Relaxed structures: F-43m ZnSe(110) on Fm-3m SrTe(100)

6 cells of ZnSe(110) on 6 of SrTe(100), with [1-1-1] along [011]; the film is strained by +2.5% and −3.4% in the plane and +0.3% along its normal. The learned potential PET-MAD placed the film on the substrate, for up to three pairs of terminations. DFT then relaxed up to 6 Å on each side of the interface, with the rest of the substrate held and the rest of the film rigid, and the same atoms of each slab alone.

The interface (60 Se, 36 Sr, 36 Te and 60 Zn atoms), relaxed in r2SCAN+rVV10:
192
Lattice="9.446 0 0 0 14.169 0 0 0 51.2" pbc="T T F"
Te 0.004 0.004 6.6
Te 4.727 0.004 6.6
Te 0.004 4.727 6.6
Te 4.727 4.727 6.6
Te 0.004 9.45 6.6
Te 4.727 9.45 6.6
Sr 2.368 2.364 6.726
Sr 7.091 2.364 6.726
Sr 2.368 7.087 6.726
Sr 7.091 7.087 6.726
Sr 2.368 11.81 6.726
Sr 7.091 11.81 6.726
Sr 0.007 0.005 9.942
Sr 4.73 0.005 9.942
Sr 0.007 4.728 9.942
Sr 4.73 4.728 9.942
Sr 0.007 9.45 9.942
Sr 4.73 9.45 9.942
Te 2.365 2.365 9.985
Te 7.088 2.365 9.985
Te 2.365 7.089 9.985
Te 7.088 7.089 9.985
Te 2.365 11.812 9.985
Te 7.088 11.812 9.985
Te 0 0 13.292
Te 4.723 0 13.292
Sr 2.361 2.361 13.292
Sr 7.085 2.361 13.292
Te 0 4.723 13.292
Te 4.723 4.723 13.292
Sr 2.361 7.085 13.292
Sr 7.085 7.085 13.292
Te 0 9.446 13.292
Te 4.723 9.446 13.292
Sr 2.361 11.807 13.292
Sr 7.085 11.807 13.292
Sr 0 0 16.632
Sr 4.723 0 16.632
Te 2.361 2.361 16.632
Te 7.085 2.361 16.632
Sr 0 4.723 16.632
Sr 4.723 4.723 16.632
Te 2.361 7.085 16.632
Te 7.085 7.085 16.632
Sr 0 9.446 16.632
Sr 4.723 9.446 16.632
Te 2.361 11.807 16.632
Te 7.085 11.807 16.632
Sr 7.072 2.366 19.924
Te 0.039 4.684 19.941
Sr 2.331 7.117 19.895
Te 4.753 9.439 19.933
Sr 2.36 11.782 19.937
Te 4.701 0.008 20.032
Sr 2.373 2.348 19.956
Te 4.685 4.716 19.959
Sr 7.104 7.064 19.966
Te 9.383 9.484 19.969
Sr 7.042 11.818 19.98
Te 9.444 14.165 20.009
Te 7.105 2.381 23.129
Te 2.3 7.129 23.098
Sr 4.733 4.816 23.23
Sr 4.676 9.365 23.226
Te 2.344 11.757 23.153
Sr 9.408 4.728 23.253
Te 7.138 7.056 23.266
Sr 0.005 9.477 23.325
Sr 0.014 14.166 23.284
Sr 4.673 0.043 23.451
Te 6.91 11.85 23.605
Te 2.39 2.429 23.836
Se 5.653 8.805 26.303
Zn 6.634 11.067 26.263
Se 5.63 1.58 26.389
Zn 3.176 1.742 26.378
Se 8.901 3.988 26.369
Se 9.053 10.916 26.418
Se 2.612 13.533 26.375
Se 2.655 6.271 26.483
Zn 6.612 3.664 26.894
Zn 0.371 6.071 27.039
Zn 3.425 8.45 27.017
Zn 0.404 13.064 27.023
Zn 6.386 7.641 28.323
Se 5.767 12.261 28.313
Zn 6.308 0.465 28.412
Zn 0.169 2.825 28.415
Zn 3.359 12.394 28.369
Se 8.784 0.497 28.452
Se 2.56 2.867 28.464
Zn 3.276 5.193 28.534
Se 5.709 5.249 28.463
Se 8.807 7.609 28.525
Zn 0.148 9.931 28.528
Se 2.561 10.023 28.561
Se 8.851 4.018 30.442
Se 5.725 8.763 30.431
Zn 6.4 11.137 30.406
Se 2.566 13.481 30.444
Zn 3.279 1.654 30.458
Se 5.701 1.684 30.46
Zn 6.431 4.035 30.473
Zn 0.114 6.363 30.501
Se 2.539 6.43 30.504
Zn 3.314 8.761 30.503
Se 8.827 11.155 30.489
Zn 0.137 13.498 30.466
Zn 6.429 0.496 32.463
Se 8.845 0.512 32.462
Zn 0.132 2.858 32.463
Se 2.547 2.873 32.462
Zn 3.281 5.219 32.463
Se 5.696 5.235 32.462
Zn 6.429 7.581 32.463
Se 8.845 7.596 32.462
Zn 0.132 9.942 32.463
Se 2.547 9.958 32.462
Zn 3.281 12.304 32.463
Se 5.696 12.319 32.462
Zn 3.281 1.677 34.464
Se 5.696 1.692 34.463
Zn 6.429 4.038 34.464
Se 8.845 4.054 34.463
Zn 0.132 6.4 34.464
Se 2.547 6.415 34.463
Zn 3.281 8.761 34.464
Se 5.696 8.777 34.463
Zn 6.429 11.123 34.464
Se 8.845 11.138 34.463
Zn 0.132 13.484 34.464
Se 2.547 13.5 34.463
Zn 6.429 0.496 36.465
Se 8.845 0.512 36.464
Zn 0.132 2.858 36.465
Se 2.547 2.873 36.464
Zn 3.281 5.219 36.465
Se 5.696 5.235 36.464
Zn 6.429 7.581 36.465
Se 8.845 7.596 36.464
Zn 0.132 9.942 36.465
Se 2.547 9.958 36.464
Zn 3.281 12.304 36.465
Se 5.696 12.319 36.464
Zn 3.281 1.677 38.466
Se 5.696 1.692 38.465
Zn 6.429 4.038 38.466
Se 8.845 4.054 38.465
Zn 0.132 6.4 38.466
Se 2.547 6.415 38.465
Zn 3.281 8.761 38.466
Se 5.696 8.777 38.465
Zn 6.429 11.123 38.466
Se 8.845 11.138 38.465
Zn 0.132 13.484 38.466
Se 2.547 13.5 38.465
Zn 6.433 0.484 40.437
Zn 0.136 2.846 40.437
Zn 3.284 5.207 40.437
Zn 6.433 7.569 40.437
Zn 0.136 9.93 40.437
Zn 3.284 12.292 40.437
Se 8.853 0.496 40.482
Se 2.555 2.858 40.482
Se 5.704 5.219 40.482
Se 8.853 7.581 40.482
Se 2.555 9.942 40.482
Se 5.704 12.304 40.482
Se 5.697 1.695 42.438
Se 8.846 4.056 42.438
Se 2.549 6.418 42.438
Se 5.697 8.78 42.438
Se 8.846 11.141 42.438
Se 2.549 13.502 42.438
Zn 3.28 1.692 42.544
Zn 6.429 4.054 42.544
Zn 0.132 6.416 42.544
Zn 3.28 8.777 42.544
Zn 6.429 11.139 42.544
Zn 0.132 13.5 42.544
Zn 6.642 0.134 43.974
Zn 0.345 2.495 43.974
Zn 3.493 4.857 43.974
Zn 6.642 7.218 43.974
Zn 0.345 9.58 43.974
Zn 3.493 11.941 43.974
Se 8.902 0.397 44.62
Se 2.605 2.759 44.62
Se 5.754 5.12 44.62
Se 8.902 7.482 44.62
Se 2.605 9.843 44.62
Se 5.754 12.205 44.62

The strained slab of F-43m ZnSe(110) alone (60 Se and 60 Zn atoms), relaxed in r2SCAN+rVV10:
120
Lattice="9.446 0 0 0 14.169 0 0 0 32" pbc="T T F"
Se 5.746 1.574 6.844
Se 8.896 3.937 6.843
Se 2.597 6.296 6.843
Se 5.745 8.657 6.843
Se 8.894 11.02 6.845
Se 2.598 13.382 6.843
Zn 3.487 1.31 7.49
Zn 6.636 3.671 7.488
Zn 0.338 6.032 7.49
Zn 3.485 8.393 7.49
Zn 6.634 10.755 7.489
Zn 0.338 13.116 7.489
Zn 6.42 0.506 8.921
Zn 0.124 2.869 8.919
Zn 3.272 5.23 8.92
Zn 6.421 7.592 8.92
Zn 0.123 9.953 8.922
Zn 3.272 12.315 8.92
Se 8.837 0.51 9.026
Se 2.541 2.872 9.027
Se 5.688 5.232 9.026
Se 8.837 7.593 9.027
Se 2.54 9.956 9.027
Se 5.689 12.316 9.026
Zn 3.276 1.66 11.027
Se 5.695 1.673 10.983
Zn 6.424 4.022 11.027
Se 8.843 4.034 10.984
Zn 0.127 6.383 11.028
Se 2.546 6.393 10.983
Zn 3.276 8.743 11.028
Se 5.695 8.756 10.983
Zn 6.425 11.106 11.027
Se 8.844 11.118 10.983
Zn 0.128 13.469 11.027
Se 2.547 13.48 10.983
Zn 6.42 0.494 13
Se 8.835 0.51 12.999
Zn 0.123 2.856 13
Se 2.538 2.871 12.999
Zn 3.271 5.217 13
Se 5.687 5.233 12.999
Zn 6.42 7.579 13
Se 8.835 7.594 12.999
Zn 0.123 9.94 13
Se 2.538 9.956 12.999
Zn 3.271 12.302 13
Se 5.687 12.317 12.999
Zn 3.271 1.675 15.001
Se 5.687 1.69 15.001
Zn 6.42 4.037 15.001
Se 8.835 4.052 15.001
Zn 0.123 6.398 15.001
Se 2.538 6.413 15.001
Zn 3.271 8.759 15.001
Se 5.687 8.775 15.001
Zn 6.42 11.121 15.001
Se 8.835 11.136 15.001
Zn 0.123 13.482 15.001
Se 2.538 13.498 15.001
Zn 6.42 0.494 17.002
Se 8.835 0.51 17.001
Zn 0.123 2.856 17.002
Se 2.538 2.871 17.001
Zn 3.271 5.217 17.002
Se 5.687 5.233 17.001
Zn 6.42 7.579 17.002
Se 8.835 7.594 17.001
Zn 0.123 9.94 17.002
Se 2.538 9.956 17.001
Zn 3.271 12.302 17.002
Se 5.687 12.317 17.001
Zn 3.271 1.675 19.003
Se 5.687 1.69 19.002
Zn 6.42 4.037 19.003
Se 8.835 4.052 19.002
Zn 0.123 6.398 19.003
Se 2.538 6.413 19.002
Zn 3.271 8.759 19.003
Se 5.687 8.775 19.002
Zn 6.42 11.121 19.003
Se 8.835 11.136 19.002
Zn 0.123 13.482 19.003
Se 2.538 13.498 19.002
Zn 6.424 0.482 20.974
Se 8.843 0.494 21.019
Zn 0.126 2.844 20.974
Se 2.546 2.856 21.019
Zn 3.275 5.205 20.974
Se 5.695 5.217 21.019
Zn 6.424 7.567 20.974
Se 8.843 7.579 21.019
Zn 0.126 9.928 20.974
Se 2.546 9.94 21.019
Zn 3.275 12.29 20.974
Se 5.695 12.302 21.019
Se 5.688 1.693 22.975
Se 8.836 4.055 22.975
Se 2.539 6.416 22.975
Se 5.688 8.778 22.975
Se 8.836 11.139 22.975
Se 2.539 13.501 22.975
Zn 3.271 1.691 23.081
Zn 6.42 4.052 23.081
Zn 0.122 6.414 23.081
Zn 3.271 8.775 23.081
Zn 6.42 11.137 23.081
Zn 0.122 13.498 23.081
Zn 6.633 0.132 24.512
Zn 0.335 2.493 24.512
Zn 3.484 4.855 24.512
Zn 6.633 7.216 24.512
Zn 0.335 9.578 24.512
Zn 3.484 11.939 24.512
Se 8.893 0.396 25.157
Se 2.596 2.757 25.157
Se 5.744 5.119 25.157
Se 8.893 7.48 25.157
Se 2.596 9.841 25.157
Se 5.744 12.203 25.157
